Relaxed surfaces of BiCuOS (P4/nmm)

Miller indices refer to the conventional cell with roughly a = 3.9 Å, c = 8.6 Å. A slab's termination, or an adsorbate's site, needn't be the most stable one. Unless it was free, the lattice is the bulk crystal's, which may come from another functional.

A (102) slab (6 Bi, 6 Cu, 6 O and 6 S atoms), relaxed in RPBE:
24
Lattice="3.9317 0 0 0 11.7936 0 0 0 21.7856" pbc="T T F"
O 0.983 3.948 7.286
S 0.983 7.428 7.694
Bi 0.983 1.791 7.887
Cu 0.983 9.734 7.862
Bi 2.949 4.88 8.175
S 2.949 10.931 8.205
O 2.949 2.619 8.674
Cu 2.949 8.174 8.744
Cu 0.983 7.025 10.042
O 0.983 1.317 10.111
S 0.983 4.77 10.611
Bi 0.983 10.848 10.641
Bi 2.949 2.253 11.145
S 2.949 8.331 11.175
Cu 2.949 6.076 11.743
O 2.949 11.785 11.675
Cu 0.983 4.928 13.042
O 0.983 10.483 13.111
S 0.983 2.17 13.581
Bi 0.983 8.221 13.611
Cu 2.949 3.367 13.923
Bi 2.949 11.311 13.899
S 2.949 5.673 14.092
O 2.949 9.153 14.5

A (102) slab with H added as an adsorbate (12 Bi, 12 Cu, 1 H, 12 O and 12 S atoms), relaxed in RPBE with the first 24 atoms held:
49
Lattice="7.8634 0 0 0 11.7936 0 0 0 21.7856" pbc="T T F"
O 0.983 3.948 6.036
O 4.915 3.948 6.036
S 0.983 7.428 6.444
S 4.915 7.428 6.444
Bi 0.983 1.791 6.637
Bi 4.915 1.791 6.637
Cu 0.983 9.734 6.612
Cu 4.915 9.734 6.612
Bi 2.949 4.88 6.925
Bi 6.88 4.88 6.925
S 2.949 10.931 6.955
S 6.88 10.931 6.955
O 2.949 2.619 7.424
O 6.88 2.619 7.424
Cu 2.949 8.174 7.494
Cu 6.88 8.174 7.494
Cu 0.983 7.025 8.792
Cu 4.915 7.025 8.792
O 0.983 1.317 8.861
O 4.915 1.317 8.861
S 0.983 4.77 9.361
S 4.915 4.77 9.361
Bi 0.983 10.848 9.391
Bi 4.915 10.848 9.391
Bi 2.95 2.321 9.825
Bi 6.883 2.252 9.848
S 2.96 8.317 9.963
S 6.89 8.29 9.96
O 2.948 0.055 10.414
Cu 6.878 5.976 10.433
O 6.88 11.753 10.435
Cu 2.929 6.034 10.472
Cu 0.977 4.897 11.79
Cu 4.902 4.919 11.78
O 1.045 10.435 11.905
O 4.85 10.44 11.907
Bi 0.901 8.176 12.291
Bi 4.984 8.18 12.293
S 0.997 2.057 12.411
S 4.891 2.053 12.415
Bi 6.881 11.273 12.636
Bi 2.948 11.578 12.584
Cu 2.947 3.311 12.69
Cu 6.868 3.282 12.684
S 2.942 5.592 12.845
S 6.874 5.578 12.838
O 6.878 9.071 13.232
O 2.951 8.966 13.54
H 2.953 8.547 14.42

A (102) slab (12 Bi, 12 Cu, 12 O and 12 S atoms), relaxed in RPBE with the first 24 atoms held:
48
Lattice="7.8634 0 0 0 11.7936 0 0 0 21.7856" pbc="T T F"
O 0.983 3.948 6.036
O 4.915 3.948 6.036
S 0.983 7.428 6.444
S 4.915 7.428 6.444
Bi 0.983 1.791 6.637
Bi 4.915 1.791 6.637
Cu 0.983 9.734 6.612
Cu 4.915 9.734 6.612
Bi 2.949 4.88 6.925
Bi 6.88 4.88 6.925
S 2.949 10.931 6.955
S 6.88 10.931 6.955
O 2.949 2.619 7.424
O 6.88 2.619 7.424
Cu 2.949 8.174 7.494
Cu 6.88 8.174 7.494
Cu 0.983 7.025 8.792
Cu 4.915 7.025 8.792
O 0.983 1.317 8.861
O 4.915 1.317 8.861
S 0.983 4.77 9.361
S 4.915 4.77 9.361
Bi 0.983 10.848 9.391
Bi 4.915 10.848 9.391
Bi 2.895 2.277 9.938
Bi 6.9 2.276 9.91
S 3.166 8.241 9.987
S 7.111 8.28 9.997
O 2.951 11.784 10.424
O 6.877 11.778 10.417
Cu 2.462 6.039 10.72
Cu 7.402 5.955 10.746
Cu 4.965 5.347 11.551
O 0.965 10.503 11.885
O 4.893 10.524 11.874
S 0.96 2.178 12.121
S 4.921 1.975 12.438
Bi 4.694 8.322 12.425
Bi 0.751 8.289 12.466
Cu 1.004 4.416 12.561
Bi 6.856 11.378 12.645
Bi 2.904 11.379 12.652
Cu 6.391 3.581 12.813
Cu 3.593 3.653 12.874
S 2.931 5.739 12.966
S 6.895 5.739 12.983
O 2.932 9.24 13.341
O 6.826 9.232 13.334

A (102) slab with CH3 added as an adsorbate (12 Bi, 1 C, 12 Cu, 3 H, 12 O and 12 S atoms), relaxed in RPBE with the first 24 atoms held:
52
Lattice="7.8634 0 0 0 11.7936 0 0 0 21.7856" pbc="T T F"
O 0.983 3.948 6.036
O 4.915 3.948 6.036
S 0.983 7.428 6.444
S 4.915 7.428 6.444
Bi 0.983 1.791 6.637
Bi 4.915 1.791 6.637
Cu 0.983 9.734 6.612
Cu 4.915 9.734 6.612
Bi 2.949 4.88 6.925
Bi 6.88 4.88 6.925
S 2.949 10.931 6.955
S 6.88 10.931 6.955
O 2.949 2.619 7.424
O 6.88 2.619 7.424
Cu 2.949 8.174 7.494
Cu 6.88 8.174 7.494
Cu 0.983 7.025 8.792
Cu 4.915 7.025 8.792
O 0.983 1.317 8.861
O 4.915 1.317 8.861
S 0.983 4.77 9.361
S 4.915 4.77 9.361
Bi 0.983 10.848 9.391
Bi 4.915 10.848 9.391
Bi 2.948 2.306 9.837
Bi 6.88 2.256 9.853
S 2.951 8.316 9.971
S 6.886 8.284 9.973
O 2.948 0.039 10.415
Cu 6.871 5.956 10.422
O 6.881 11.753 10.436
Cu 2.953 6.017 10.452
Cu 0.983 4.908 11.782
Cu 4.911 4.892 11.794
O 1.041 10.436 11.904
O 4.856 10.437 11.9
Bi 0.891 8.161 12.28
Bi 4.997 8.163 12.279
S 0.994 2.072 12.407
S 4.906 2.079 12.401
Bi 6.88 11.283 12.631
Bi 2.949 11.513 12.592
Cu 2.944 3.316 12.689
Cu 6.886 3.304 12.679
S 2.946 5.608 12.834
S 6.879 5.611 12.838
O 6.878 9.072 13.226
O 2.957 9.051 13.578
C 2.957 8.82 14.997
H 2.945 7.74 15.219
H 2.07 9.276 15.471
H 3.856 9.255 15.468

A (102) slab with CH3 added as an adsorbate (12 Bi, 1 C, 12 Cu, 3 H, 12 O and 12 S atoms), relaxed in RPBE with the first 24 atoms held:
52
Lattice="7.8634 0 0 0 11.7936 0 0 0 21.7856" pbc="T T F"
O 0.983 3.948 6.036
O 4.915 3.948 6.036
S 0.983 7.428 6.444
S 4.915 7.428 6.444
Bi 0.983 1.791 6.637
Bi 4.915 1.791 6.637
Cu 0.983 9.734 6.612
Cu 4.915 9.734 6.612
Bi 2.949 4.88 6.925
Bi 6.88 4.88 6.925
S 2.949 10.931 6.955
S 6.88 10.931 6.955
O 2.949 2.619 7.424
O 6.88 2.619 7.424
Cu 2.949 8.174 7.494
Cu 6.88 8.174 7.494
Cu 0.983 7.025 8.792
Cu 4.915 7.025 8.792
O 0.983 1.317 8.861
O 4.915 1.317 8.861
S 0.983 4.77 9.361
S 4.915 4.77 9.361
Bi 0.983 10.848 9.391
Bi 4.915 10.848 9.391
Bi 2.941 2.306 9.858
Bi 6.886 2.306 9.858
S 3.003 8.299 9.88
S 6.832 8.301 9.879
O 2.858 0.013 10.455
O 6.97 0.012 10.454
Cu 2.392 6.223 10.803
Cu 7.441 6.227 10.807
Cu 4.915 5.077 11.627
O 4.914 10.581 11.743
Bi 4.915 8.367 12.342
O 0.982 10.503 12.33
S 4.915 2.18 12.373
S 0.984 2.321 12.37
Cu 0.984 4.842 12.629
Cu 3.03 3.399 12.703
Cu 6.801 3.398 12.702
Bi 2.993 11.423 12.689
Bi 6.834 11.425 12.69
S 3.072 5.694 12.953
S 6.758 5.692 12.953
O 3.203 9.333 13.414
O 6.624 9.334 13.418
Bi 0.979 8.518 13.452
C 0.981 9.238 15.647
H 0.985 10.335 15.691
H 0.075 8.856 16.134
H 1.883 8.85 16.134

A (102) slab (12 Bi, 12 Cu, 12 O and 12 S atoms), relaxed in RPBE with the first 24 atoms held:
48
Lattice="7.8634 0 0 0 11.7936 0 0 0 21.7856" pbc="T T F"
O 0.983 3.948 6.036
O 4.915 3.948 6.036
S 0.983 7.428 6.444
S 4.915 7.428 6.444
Bi 0.983 1.791 6.637
Bi 4.915 1.791 6.637
Cu 0.983 9.734 6.612
Cu 4.915 9.734 6.612
Bi 2.949 4.88 6.925
Bi 6.88 4.88 6.925
S 2.949 10.931 6.955
S 6.88 10.931 6.955
O 2.949 2.619 7.424
O 6.88 2.619 7.424
Cu 2.949 8.174 7.494
Cu 6.88 8.174 7.494
Cu 0.983 7.025 8.792
Cu 4.915 7.025 8.792
O 0.983 1.317 8.861
O 4.915 1.317 8.861
S 0.983 4.77 9.361
S 4.915 4.77 9.361
Bi 0.983 10.848 9.391
Bi 4.915 10.848 9.391
Bi 2.957 2.288 9.884
Bi 6.87 2.288 9.884
S 2.958 8.209 9.978
S 6.872 8.209 9.978
O 2.951 11.788 10.409
O 6.879 11.788 10.409
Cu 2.524 5.937 10.77
Cu 7.306 5.937 10.77
Cu 4.916 4.811 11.644
O 4.915 10.514 11.842
O 0.983 10.565 11.872
S 0.984 2.142 12.338
S 4.916 2.211 12.283
Bi 0.983 8.333 12.397
Bi 4.915 8.299 12.366
Bi 2.958 11.392 12.634
Bi 6.871 11.392 12.634
Cu 2.857 3.408 12.689
Cu 6.975 3.408 12.689
Cu 0.984 5.313 12.872
S 3.149 5.659 13.038
S 6.682 5.659 13.039
O 2.965 9.229 13.261
O 6.864 9.229 13.262
